Relaxed structures from a DFT study of an O vacancy holding one H in amorphous InGaZnO4

They can include metastable forms and reference structures, such as a clean host or a free molecule. Learned potentials proposed many of the starting structures, and made any amorphous part.

A periodic cell (Ga24HIn24O95Zn24, charge +1), relaxed in r2SCAN:
168
Lattice="12.747 0 0 0 12.747 0 0 0 12.747" pbc="T T T"
O 3.797 7.524 0.024
O 3.163 4.625 0.14
O 6.69 7.954 0.091
O 2.21 9.765 0.069
In 7.121 10.038 0.058
O 8.327 11.976 0.133
In 9.514 1.593 0.222
O 10.353 3.519 0.231
O 10.544 6.815 0.253
O 11.099 0.19 0.571
H 6.41 0.727 0.636
Zn 5.103 1.599 0.562
O 7.07 4.867 0.597
Ga 10.12 11.215 0.618
In 3.201 11.608 0.623
O 9.133 9.451 0.688
In 12.689 3.276 0.79
O 1.121 6.767 1.131
O 1.275 12.569 1.143
O 11.996 10.422 1.318
Zn 7.158 6.632 1.388
Zn 3.332 8.824 1.438
O 3.714 0.667 1.58
Zn 3.367 3.869 1.869
O 8.462 1.694 2.049
O 1.666 2.938 1.956
O 5.089 2.979 2.055
Zn 10.057 3.999 2.093
Ga 10.396 6.91 2.079
Zn 6.649 4.013 2.24
O 6.929 10.272 2.231
Zn 12.274 12.346 2.183
In 7.689 12.496 2.207
Ga 2.023 1.154 2.332
O 11.461 2.627 2.415
O 3.73 10.474 2.451
O 9.534 11.431 2.495
O 11.325 5.447 2.645
O 8.556 7.137 2.625
In 8.853 9.324 2.82
O 3.422 7.642 2.93
O 10.889 8.427 2.976
Ga 12.278 9.597 3.01
O 8.392 4.303 3.063
O 6.187 5.909 3.126
In 1.49 6.82 3.158
Ga 5.408 10.609 3.224
Zn 4.996 1.448 3.274
O 0.52 0.881 3.483
O 3.029 5.054 3.481
O 5.913 12.408 3.542
Ga 4.48 6.328 3.647
O 1.099 8.903 3.732
O 11.947 11.178 3.894
O 3.14 1.613 3.981
Ga 11.9 2.179 4.144
In 8.548 2.393 4.101
Ga 8.032 5.89 4.197
Zn 2.897 9.762 4.274
O 8.339 0.269 4.514
In 9.999 11.724 4.605
O 6.476 2.052 4.744
In 11.421 5.257 4.728
O 5.017 9.556 4.661
In 2.336 3.471 4.791
O 8.929 9.827 4.818
O 10.287 3.316 4.895
O 0.517 6.354 4.92
Zn 0.363 12.349 4.922
O 0.255 3.486 5.019
O 9.695 6.402 4.978
O 2.322 11.586 5.052
O 11.19 0.79 5.15
Ga 6.634 0.217 5.345
Ga 3.188 0.425 5.418
O 4.511 6.864 5.391
O 7.616 4.581 5.583
Zn 5.96 3.579 5.838
O 7.346 7.261 5.762
Ga 5.721 8.248 5.772
O 4.076 3.58 5.938
O 4.846 0.028 6.046
In 9.51 8.218 6.033
O 11.566 9.012 6.064
In 0.585 7.989 6.18
O 2.245 1.452 6.624
Zn 3.823 5.539 6.571
O 2.283 9.151 6.595
Zn 9.575 3.846 6.692
O 10.105 11.72 6.756
O 0.173 12.09 6.84
O 11.437 4.956 6.886
Zn 1.848 10.968 6.892
Ga 0.217 3.88 7.03
O 1.98 4.482 6.976
Ga 7.315 5.755 7.082
Zn 11.696 10.59 7.096
O 7.119 12.289 7.098
In 10.867 0.9 7.3
O 5.649 4.985 7.424
O 5.52 8.914 7.456
O 12.541 2.184 7.604
O 9.273 2.141 7.668
O 8.44 9.57 7.779
Ga 8.591 11.421 7.766
In 3.267 2.904 7.917
O 10.166 7.292 7.917
Ga 1.051 0.716 7.968
O 8.618 4.782 8.114
O 3.392 6.825 8.131
In 5.232 12.45 8.072
O 0.362 7.246 8.26
In 3.642 8.937 8.315
Ga 11.615 6.052 8.45
O 4.844 1.715 8.548
O 2.219 12.047 8.454
O 7.056 6.874 8.714
Zn 9.992 9.03 8.886
O 0.196 4.554 8.95
O 11.638 10.038 8.991
In 1.853 5.771 9.123
In 5.11 6.032 9.138
In 6.867 8.96 9.149
O 11.911 0.393 9.238
O 4.563 10.807 9.154
O 1.838 1.919 9.334
O 9.345 11.85 9.394
O 3.54 4.431 9.472
In 8.949 6.356 9.53
In 8.806 2.885 9.574
Zn 0.196 8.664 9.658
O 2.08 9.484 9.73
In 12.611 2.579 9.9
Ga 11.212 11.587 10.048
Ga 2.014 11.34 10.128
O 6.143 0.099 10.227
Ga 5.584 1.846 10.231
O 10.752 3.261 10.214
O 10.968 6.133 10.209
O 4.944 8.099 10.162
O 6.735 3.25 10.307
O 8.87 8.318 10.339
O 6.929 10.393 10.69
Ga 5.203 11.311 10.838
Zn 8.116 12.334 10.847
O 8.762 4.863 10.996
O 1.919 6.745 10.995
O 0.389 11.477 11.044
Zn 2.519 1.429 11.127
O 8.68 1.447 11.12
O 5.552 5.593 11.173
O 3.177 12.275 11.243
Zn 4.007 4.133 11.303
Zn 2.703 8.564 11.334
Ga 10.704 4.652 11.464
O 12.356 8.432 11.503
O 4.32 2.21 11.571
Ga 7.08 4.532 11.609
O 10.603 10.72 11.591
O 0.669 1.984 11.847
Ga 5.351 7.364 11.814
In 10.232 8.573 11.876
O 12.525 4.769 12.11
Zn 0.091 0.19 12.321
Zn 12.48 6.681 12.401
Zn 0.276 10.019 12.49
O 5.066 10.788 12.584
Ga 2.413 6.223 12.705

A periodic cell (Ga24HIn24O95Zn24, charge +1), relaxed in HSE06:
168
Lattice="12.747 0 0 0 12.747 0 0 0 12.747" pbc="T T T"
O 6.664 7.962 0.098
O 2.196 9.773 0.089
In 7.114 10.034 0.053
O 8.31 11.954 0.122
In 9.526 1.607 0.225
O 10.347 3.522 0.229
O 3.224 4.652 0.154
O 10.55 6.85 0.277
O 11.084 0.196 0.566
Zn 5.079 1.592 0.571
O 7.068 4.883 0.583
Ga 10.108 11.22 0.613
In 3.2 11.604 0.612
H 6.4 0.699 0.698
O 9.124 9.456 0.687
In 12.692 3.263 0.77
O 1.13 6.73 1.148
O 1.273 12.567 1.135
O 11.973 10.44 1.313
Zn 7.155 6.643 1.392
Zn 3.342 8.821 1.437
O 3.709 0.639 1.598
O 1.675 2.911 1.885
Zn 3.36 3.866 1.879
O 8.478 1.678 2.042
O 5.09 2.968 2.056
Zn 10.071 4.014 2.095
Ga 10.385 6.931 2.096
Zn 6.64 4.029 2.223
O 6.931 10.269 2.225
Zn 12.27 12.354 2.175
In 7.679 12.498 2.18
Ga 2.021 1.151 2.323
O 11.482 2.647 2.408
O 3.757 10.472 2.437
O 9.513 11.442 2.492
O 8.549 7.151 2.635
O 11.302 5.469 2.669
In 8.851 9.341 2.815
O 3.432 7.589 2.889
O 10.882 8.451 2.975
Ga 12.272 9.614 2.996
O 8.388 4.296 3.063
O 6.185 5.901 3.133
In 1.495 6.847 3.166
Ga 5.425 10.607 3.229
Zn 4.998 1.448 3.284
O 0.523 0.886 3.473
O 3.03 5.027 3.51
O 5.935 12.403 3.549
O 1.126 8.938 3.636
Ga 4.476 6.304 3.654
O 11.934 11.186 3.889
O 3.137 1.627 3.991
Ga 11.91 2.192 4.137
In 8.556 2.388 4.079
Ga 8.032 5.884 4.197
Zn 2.876 9.824 4.216
O 8.354 0.287 4.524
In 9.993 11.734 4.597
O 6.493 2.056 4.744
In 11.422 5.265 4.734
O 5.015 9.55 4.653
In 2.354 3.471 4.837
O 8.958 9.823 4.812
O 10.282 3.32 4.885
O 0.5 6.404 4.91
Zn 0.351 12.36 4.915
O 0.267 3.491 5.013
O 9.694 6.403 4.979
O 11.197 0.802 5.142
O 2.329 11.599 5.056
Ga 6.647 0.227 5.342
Ga 3.196 0.435 5.422
O 4.503 6.857 5.389
O 7.618 4.593 5.592
O 7.341 7.268 5.766
Ga 5.707 8.243 5.77
Zn 5.976 3.573 5.855
O 4.855 0.039 6.046
O 4.093 3.566 5.98
In 9.531 8.215 6.018
O 11.583 9.002 6.083
In 0.577 7.964 6.249
O 2.252 1.445 6.634
Zn 3.833 5.538 6.592
Zn 9.56 3.848 6.686
O 2.244 9.14 6.656
O 10.098 11.738 6.748
O 0.173 12.086 6.826
O 11.452 4.956 6.88
Zn 1.847 10.971 6.886
Ga 0.221 3.872 7.026
O 1.983 4.458 6.957
Ga 7.322 5.773 7.084
Zn 11.68 10.599 7.093
O 7.121 12.294 7.096
In 10.866 0.909 7.284
O 5.658 5.012 7.435
O 5.499 8.894 7.458
O 12.541 2.177 7.594
O 9.291 2.15 7.687
O 8.434 9.581 7.783
Ga 8.594 11.427 7.765
In 3.265 2.893 7.932
O 10.169 7.287 7.907
Ga 1.043 0.706 7.961
O 8.62 4.794 8.112
In 5.245 12.455 8.064
O 3.376 6.814 8.156
O 0.358 7.226 8.289
In 3.634 8.926 8.331
Ga 11.614 6.036 8.45
O 2.192 12.038 8.461
O 4.837 1.702 8.564
O 7.07 6.879 8.724
O 0.212 4.54 8.942
Zn 9.983 9.019 8.879
O 11.627 10.035 8.986
In 5.114 6.046 9.136
In 6.866 8.95 9.128
O 4.559 10.825 9.136
O 11.905 0.385 9.216
In 1.853 5.758 9.157
O 1.83 1.915 9.324
O 9.341 11.851 9.392
O 3.538 4.426 9.473
In 8.958 6.353 9.528
In 8.818 2.881 9.586
Zn 0.186 8.671 9.667
O 2.084 9.483 9.747
In 12.607 2.559 9.878
Ga 11.204 11.582 10.038
O 4.956 8.088 10.142
Ga 2.002 11.339 10.132
O 6.153 0.09 10.232
Ga 5.593 1.834 10.235
O 10.763 3.243 10.214
O 10.965 6.104 10.195
O 6.75 3.229 10.326
O 8.899 8.299 10.348
O 6.918 10.355 10.68
Ga 5.221 11.291 10.817
Zn 8.125 12.345 10.851
O 8.768 4.854 10.982
O 1.902 6.725 11.017
O 0.375 11.478 11.038
Zn 2.515 1.425 11.115
O 8.699 1.453 11.133
O 5.566 5.6 11.154
O 3.151 12.275 11.249
Zn 4.028 4.132 11.305
Zn 2.653 8.559 11.358
Ga 10.714 4.634 11.453
O 12.351 8.433 11.513
O 4.326 2.202 11.567
Ga 7.09 4.541 11.599
O 10.6 10.724 11.589
O 0.649 1.981 11.824
Ga 5.347 7.369 11.799
In 10.233 8.586 11.887
O 12.512 4.768 12.126
Zn 0.085 0.19 12.319
Zn 12.473 6.682 12.435
Zn 0.261 10.032 12.491
O 5.064 10.797 12.563
Ga 2.425 6.218 12.721
O 3.79 7.539 12.742

A periodic cell (Ga24HIn24O95Zn24, net moment 1 μB), relaxed in r2SCAN:
168
Lattice="12.747 0 0 0 12.747 0 0 0 12.747" pbc="T T T"
O 8.391 12.286 0.001
Zn 5.289 0.819 0.109
In 8.555 1.826 0.248
O 9.655 3.584 0.201
O 3.832 7.044 0.181
In 7.062 10.286 0.182
O 10.454 6.903 0.282
H 6.85 3.842 0.449
Ga 10.055 11.478 0.515
O 11.259 0.148 0.608
In 3.172 11.562 0.631
O 5.79 8.647 0.661
O 9.029 9.617 0.66
In 0.26 3.232 0.784
O 1.039 6.456 1.094
O 6.67 1.335 1.245
O 1.378 12.558 1.153
O 3.786 0.807 1.343
Zn 3.862 8.744 1.315
O 12.376 10.29 1.357
Zn 6.893 7.325 1.632
Zn 3.485 3.914 1.73
Zn 10.124 3.855 2.041
Ga 10.308 6.942 2.095
O 1.827 2.938 2.184
Zn 12.307 12.243 2.154
Ga 2.111 1.088 2.343
Zn 6.595 4.26 2.261
O 7.053 10.549 2.343
O 9.004 1.736 2.354
O 11.721 2.781 2.351
O 3.86 10.532 2.397
O 9.642 11.518 2.45
In 7.821 12.685 2.489
O 5.026 3.354 2.606
O 11.197 5.466 2.628
O 8.499 7.322 2.705
In 8.96 9.486 2.831
Zn 5.086 1.453 2.865
O 8.366 4.452 2.917
O 10.888 8.463 2.946
O 6.095 6.126 2.986
O 3.396 7.843 2.982
Ga 12.344 9.556 3.043
In 1.489 6.854 3.073
O 2.983 5.211 3.349
Ga 5.474 10.739 3.298
O 0.553 0.831 3.46
Ga 4.41 6.441 3.643
O 5.869 12.532 3.651
O 3.236 1.43 3.893
O 1.082 8.838 3.874
O 11.964 11.143 3.908
Ga 11.966 2.166 4.079
Ga 8.12 5.97 4.137
Zn 2.958 9.659 4.085
In 8.508 2.587 4.218
In 2.393 3.401 4.42
O 8.342 0.227 4.605
O 5.11 9.566 4.648
In 10.065 11.776 4.64
In 11.468 5.279 4.678
O 10.359 3.38 4.834
O 0.551 6.312 4.872
O 9.008 9.877 4.857
Zn 0.434 12.295 4.893
O 6.62 2.084 4.984
O 0.366 3.439 5.007
O 9.742 6.436 4.992
O 2.377 11.449 5.017
O 11.219 0.822 5.138
Ga 3.221 0.322 5.363
Ga 6.631 0.261 5.443
O 7.573 4.659 5.402
O 4.493 6.899 5.414
Zn 5.844 3.625 5.726
O 3.918 3.588 5.825
O 7.373 7.327 5.803
Ga 5.726 8.277 5.822
In 9.536 8.234 6.065
O 11.587 8.958 6.11
O 4.839 12.726 6.094
In 0.598 7.91 6.187
O 2.227 1.305 6.581
Zn 3.765 5.543 6.581
Zn 9.749 3.893 6.678
O 2.291 8.996 6.743
O 10.117 11.709 6.807
O 0.205 11.99 6.789
O 11.523 4.945 6.863
Zn 1.906 10.843 6.855
Ga 0.278 3.819 6.972
Ga 7.315 5.765 6.973
Zn 11.711 10.546 7.121
O 1.988 4.514 7.181
O 5.651 4.959 7.2
O 7.088 12.258 7.178
In 10.842 0.898 7.283
O 5.521 8.929 7.524
O 12.523 2.142 7.564
O 9.293 2.203 7.585
In 3.224 2.769 7.825
Ga 8.578 11.395 7.799
Ga 1.02 0.602 7.937
O 8.42 9.547 7.871
O 8.666 4.866 7.965
O 10.197 7.262 7.972
In 5.12 12.31 8.082
O 3.601 6.591 8.336
O 0.386 7.13 8.298
In 3.658 8.694 8.391
O 2.206 11.935 8.437
Ga 11.631 5.962 8.509
O 4.632 1.511 8.68
O 6.959 6.75 8.787
Zn 10.007 8.996 8.918
O 0.125 4.456 9.029
O 11.66 9.982 9.021
In 1.897 5.592 9.144
O 11.959 0.321 9.206
In 5.314 5.377 9.204
O 4.442 10.697 9.244
O 1.736 1.843 9.268
In 6.823 8.836 9.262
In 8.605 3.051 9.392
O 9.366 11.923 9.408
O 6.492 3.465 9.469
O 3.517 4.126 9.531
In 8.912 6.356 9.537
Zn 0.236 8.543 9.697
O 2.097 9.319 9.77
In 12.501 2.509 9.874
Ga 5.903 1.857 10.046
Ga 2.092 11.171 10.095
Ga 11.284 11.535 10.059
O 6.161 12.741 10.072
O 10.86 5.908 10.235
O 10.551 2.966 10.285
O 8.869 8.306 10.367
O 4.925 8.119 10.478
Zn 8.106 12.449 10.739
O 6.854 10.296 10.804
Ga 5.222 11.283 10.802
O 8.546 4.753 10.867
Zn 2.393 1.251 10.956
O 7.85 1.725 10.969
O 1.896 6.631 10.979
O 0.476 11.356 11.062
O 3.163 12.254 11.225
Zn 4.045 3.785 11.344
O 5.412 5.264 11.321
Zn 2.995 8.328 11.275
Ga 10.488 4.411 11.475
O 12.328 8.338 11.524
O 10.607 10.751 11.602
O 0.708 1.915 11.827
In 10.205 8.658 11.937
Ga 7.158 4.885 12.034
Ga 5.467 7.225 12.02
O 12.242 4.59 12.206
Zn 0.115 0.087 12.315
Zn 12.325 6.543 12.413
Zn 0.507 9.811 12.493
Ga 2.353 5.996 12.641
O 7.168 6.635 12.58
O 5.281 11.561 12.634
O 2.801 4.214 12.716
O 2.538 9.633 12.703

A periodic cell (Ga24HIn24O95Zn24, net moment 1 μB), relaxed in HSE06:
168
Lattice="12.747 0 0 0 12.747 0 0 0 12.747" pbc="T T T"
Zn 5.282 0.778 0.1
O 3.83 7.062 0.148
O 9.631 3.572 0.193
In 7.055 10.285 0.178
In 8.512 1.836 0.251
O 10.449 6.939 0.305
H 6.833 3.833 0.423
Ga 10.04 11.497 0.508
O 11.264 0.137 0.617
In 3.164 11.555 0.623
O 5.798 8.649 0.657
O 9.014 9.631 0.655
In 0.235 3.201 0.782
O 1.051 6.475 1.106
O 6.657 1.301 1.24
O 1.385 12.559 1.151
O 3.781 0.782 1.344
Zn 3.866 8.744 1.308
O 12.408 10.285 1.375
Zn 6.889 7.323 1.637
Zn 3.468 3.909 1.747
Zn 10.116 3.863 2.028
Ga 10.296 6.957 2.112
O 1.811 2.924 2.16
Zn 12.313 12.224 2.152
Ga 2.106 1.085 2.341
O 8.973 1.742 2.349
Zn 6.576 4.275 2.276
O 7.05 10.562 2.335
O 11.714 2.789 2.359
O 3.871 10.535 2.391
O 9.632 11.523 2.444
In 7.821 12.687 2.495
O 5.021 3.338 2.603
O 11.168 5.476 2.644
O 8.489 7.333 2.721
Zn 5.073 1.435 2.834
In 8.958 9.502 2.825
O 8.356 4.452 2.926
O 10.875 8.483 2.94
O 6.066 6.126 2.968
O 3.389 7.832 2.971
In 1.49 6.859 3.083
Ga 12.341 9.555 3.053
Ga 5.479 10.746 3.301
O 2.97 5.205 3.373
O 0.549 0.825 3.455
Ga 4.399 6.442 3.648
O 5.872 12.538 3.659
O 3.22 1.435 3.897
O 1.086 8.837 3.862
O 11.954 11.139 3.916
Ga 11.979 2.163 4.077
Ga 8.142 5.968 4.14
Zn 2.952 9.671 4.055
In 8.522 2.59 4.206
In 2.407 3.397 4.437
O 8.344 0.208 4.591
O 5.121 9.565 4.641
In 10.064 11.778 4.638
In 11.462 5.278 4.68
O 10.354 3.389 4.84
O 9.032 9.873 4.848
O 0.527 6.334 4.867
Zn 0.439 12.287 4.886
O 6.68 2.094 5.035
O 0.384 3.429 5.006
O 9.753 6.446 4.993
O 2.389 11.457 5.022
O 11.209 0.831 5.132
Ga 3.233 0.328 5.367
Ga 6.645 0.269 5.445
O 7.57 4.689 5.402
O 4.497 6.902 5.411
Zn 5.856 3.625 5.742
O 3.925 3.582 5.842
O 7.38 7.346 5.818
Ga 5.728 8.28 5.822
In 9.55 8.237 6.056
O 11.594 8.953 6.13
O 4.851 12.735 6.095
In 0.588 7.897 6.213
O 2.242 1.295 6.595
Zn 3.778 5.546 6.592
Zn 9.754 3.893 6.688
O 2.261 8.988 6.777
O 10.114 11.722 6.803
O 0.207 11.99 6.78
O 11.536 4.937 6.862
Zn 1.912 10.846 6.854
Ga 0.286 3.811 6.972
Ga 7.325 5.782 6.972
Zn 11.704 10.556 7.126
O 1.991 4.501 7.186
O 5.662 4.979 7.2
O 7.097 12.259 7.176
In 10.849 0.901 7.271
O 5.511 8.91 7.53
O 12.526 2.135 7.558
O 9.322 2.208 7.611
In 3.222 2.76 7.834
Ga 8.584 11.397 7.801
Ga 1.018 0.593 7.936
O 8.416 9.556 7.879
O 8.666 4.872 7.965
O 10.198 7.255 7.965
In 5.142 12.322 8.075
O 3.599 6.588 8.348
O 0.383 7.116 8.305
In 3.655 8.687 8.392
Ga 11.637 5.949 8.511
O 2.177 11.923 8.45
O 4.645 1.512 8.671
O 6.971 6.752 8.797
Zn 10.005 8.984 8.912
O 0.135 4.444 9.03
O 11.655 9.978 9.021
In 1.902 5.579 9.146
O 11.954 0.316 9.196
In 5.327 5.372 9.191
In 6.828 8.827 9.25
O 4.449 10.719 9.219
O 1.727 1.841 9.263
In 8.614 3.062 9.396
O 9.371 11.918 9.407
O 6.506 3.465 9.458
O 3.528 4.125 9.518
In 8.924 6.353 9.533
Zn 0.243 8.539 9.705
O 2.111 9.317 9.777
In 12.492 2.497 9.854
Ga 5.927 1.854 10.018
Ga 2.082 11.167 10.104
Ga 11.28 11.528 10.053
O 6.169 12.739 10.07
O 10.857 5.88 10.222
O 10.556 2.958 10.288
O 8.892 8.29 10.372
O 4.936 8.138 10.475
Zn 8.118 12.466 10.733
O 6.861 10.273 10.798
Ga 5.245 11.261 10.776
O 8.55 4.758 10.863
Zn 2.366 1.242 10.952
O 7.841 1.738 10.962
O 1.894 6.615 10.975
O 0.466 11.35 11.061
O 3.139 12.254 11.232
Zn 4.054 3.833 11.34
O 5.43 5.285 11.293
Zn 3 8.319 11.276
Ga 10.488 4.394 11.475
O 12.317 8.336 11.529
O 10.605 10.757 11.607
O 0.681 1.915 11.818
In 10.2 8.673 11.944
Ga 7.161 4.892 12.021
Ga 5.476 7.239 12.009
Zn 0.111 0.078 12.319
O 12.214 4.59 12.252
Zn 12.309 6.548 12.452
Zn 0.505 9.803 12.497
Ga 2.35 6.006 12.644
O 7.155 6.628 12.59
O 5.269 11.534 12.605
O 2.83 4.241 12.724
O 2.54 9.637 12.704
O 8.391 12.304 12.735

A periodic cell (Ga24HIn24O95Zn24, charge -1), relaxed in r2SCAN:
168
Lattice="12.747 0 0 0 12.747 0 0 0 12.747" pbc="T T T"
In 7.094 10.016 0.046
O 2.887 4.479 0.052
In 9.597 1.648 0.151
O 3.878 7.312 0.184
O 10.381 3.56 0.263
O 10.505 6.847 0.293
O 11.106 0.171 0.553
Zn 5.389 1.667 0.557
O 7.009 5.188 0.571
Ga 10.038 11.244 0.612
In 3.27 11.602 0.605
O 9.134 9.469 0.706
In 0.067 3.315 0.801
O 1.107 6.77 1.131
O 1.334 12.536 1.128
O 12.017 10.423 1.301
Zn 7.154 6.874 1.423
Zn 3.407 8.797 1.409
O 3.798 0.722 1.463
In 7.423 0.058 1.834
Zn 3.442 3.899 1.77
O 8.696 1.757 2.054
O 1.748 2.948 2.129
O 5.122 3.054 2.079
Zn 10.074 3.977 2.132
Zn 6.618 4.21 2.14
Ga 10.341 6.951 2.116
O 6.772 9.801 2.193
Zn 12.297 12.346 2.152
Ga 2.098 1.101 2.309
O 11.586 2.708 2.406
O 3.774 10.473 2.429
O 9.27 11.536 2.45
O 11.301 5.498 2.665
O 8.537 7.181 2.699
In 8.766 9.398 2.841
O 8.366 4.351 3.036
O 3.367 7.77 3.037
O 10.819 8.479 3
Ga 12.221 9.621 3.009
Zn 5.067 1.359 3.17
O 6.157 6.024 3.156
In 1.45 6.87 3.156
Ga 5.466 10.512 3.251
O 0.55 0.854 3.447
O 3.019 5.137 3.361
O 6.021 12.248 3.642
Ga 4.44 6.401 3.655
O 1.029 8.929 3.727
O 11.836 11.216 3.849
O 3.203 1.478 3.932
Ga 11.918 2.191 4.135
In 8.456 2.467 4.102
Ga 7.99 5.904 4.2
Zn 2.896 9.716 4.2
In 2.324 3.398 4.473
In 9.888 11.818 4.53
O 6.356 2.024 4.686
In 11.398 5.276 4.736
O 4.984 9.522 4.719
O 8.408 0.488 4.82
O 8.896 9.866 4.846
O 10.3 3.342 4.851
O 0.509 6.347 4.926
Zn 0.31 12.333 4.902
O 0.309 3.472 5.023
O 9.652 6.385 5.024
O 2.282 11.517 5.032
O 11.25 0.798 5.143
Ga 6.632 0.189 5.351
Ga 3.172 0.349 5.404
O 4.454 6.843 5.426
O 7.545 4.531 5.531
Zn 5.831 3.562 5.747
O 3.918 3.596 5.813
O 7.306 7.223 5.808
Ga 5.68 8.21 5.811
In 9.459 8.217 6.049
O 4.822 12.726 6.047
O 11.528 8.953 6.083
In 0.545 7.936 6.244
O 2.203 1.366 6.604
Zn 3.704 5.507 6.552
O 2.241 9.08 6.648
Zn 9.608 3.828 6.675
O 10.088 11.698 6.712
O 0.146 12.029 6.82
O 11.453 4.928 6.879
Zn 1.82 10.91 6.869
Ga 0.23 3.845 7.011
O 1.95 4.526 7.131
Ga 7.268 5.679 7.067
Zn 11.647 10.554 7.078
O 7.076 12.193 7.113
In 10.851 0.864 7.274
O 5.586 4.907 7.359
O 5.508 8.863 7.506
O 12.53 2.155 7.598
O 9.316 2.153 7.67
Ga 8.582 11.358 7.727
In 3.2 2.851 7.848
O 8.448 9.5 7.778
O 10.127 7.219 7.947
Ga 1.016 0.648 7.966
O 8.616 4.782 8.065
In 5.184 12.375 8.053
O 3.396 6.754 8.17
O 0.323 7.191 8.305
In 3.615 8.857 8.331
O 2.181 11.98 8.443
O 4.751 1.642 8.483
Ga 11.568 5.999 8.48
O 6.972 6.787 8.768
Zn 10.004 8.946 8.892
O 0.121 4.515 8.998
O 11.633 9.985 8.989
In 1.825 5.695 9.143
O 11.923 0.339 9.22
In 5.074 5.848 9.155
In 6.859 8.881 9.176
O 4.5 10.753 9.16
O 1.807 1.852 9.33
O 9.351 11.822 9.343
O 3.49 4.319 9.475
In 8.778 2.874 9.558
In 8.864 6.268 9.597
Zn 0.215 8.619 9.703
O 2.064 9.427 9.737
In 12.611 2.534 9.9
O 6.705 3.269 10.011
Ga 11.205 11.539 10.034
Ga 5.585 1.854 10.117
Ga 2.017 11.274 10.121
O 6.131 0.084 10.165
O 10.889 6.062 10.238
O 10.744 3.147 10.289
O 4.808 8.013 10.291
O 8.856 8.264 10.339
O 6.904 10.359 10.632
Ga 5.203 11.298 10.8
Zn 8.107 12.317 10.77
O 8.693 4.709 11.018
O 1.977 6.754 10.976
Zn 2.562 1.382 11.103
O 8.666 1.425 11.102
O 0.396 11.423 11.058
O 5.487 5.396 11.181
O 3.176 12.225 11.219
Zn 3.958 4.023 11.321
Zn 2.949 8.504 11.27
O 4.361 2.123 11.525
Ga 10.688 4.596 11.469
O 12.328 8.403 11.531
O 10.571 10.721 11.584
Ga 7.029 4.226 11.753
O 0.703 1.965 11.884
Ga 5.378 7.137 11.86
In 10.205 8.588 11.888
O 12.537 4.779 12.116
Zn 0.118 0.153 12.308
H 6.678 2.795 12.541
Zn 12.417 6.674 12.473
Zn 0.355 9.952 12.512
O 5.1 10.822 12.557
Ga 2.372 6.191 12.684
O 6.749 7.953 12.653
O 2.318 9.696 12.746
O 8.27 11.919 12.741
